Relaxed crystal structures

Ti3Ga4 (I4/mmm), relaxed in r2SCAN:
{"group": "I4/mmm", "cell": {"a": 6.416, "c": 5.433}, "sites": [["Ti", "2a", 0, 0, 0], ["Ti", "4d", 0, 0.5, 0.25], ["Ga", "8h", 0.3005, 0.3005, 0]]}

Ti3Ga4 (P2/m), relaxed in r2SCAN:
{"group": "P2/m", "cell": {"a": 6.227, "b": 3.978, "c": 8.832, "beta": 98.01}, "sites": [["Ti", "2m", 0.4023, 0, 0.1406], ["Ti", "2m", 0.8574, 0, 0.2678], ["Ti", "2m", 0.2808, 0, 0.4384], ["Ga", "1a", 0, 0, 0], ["Ga", "1f", 0, 0.5, 0.5], ["Ga", "2n", 0.6992, 0.5, 0.0736], ["Ga", "2n", 0.1454, 0.5, 0.2257], ["Ga", "2n", 0.5693, 0.5, 0.3544]]}
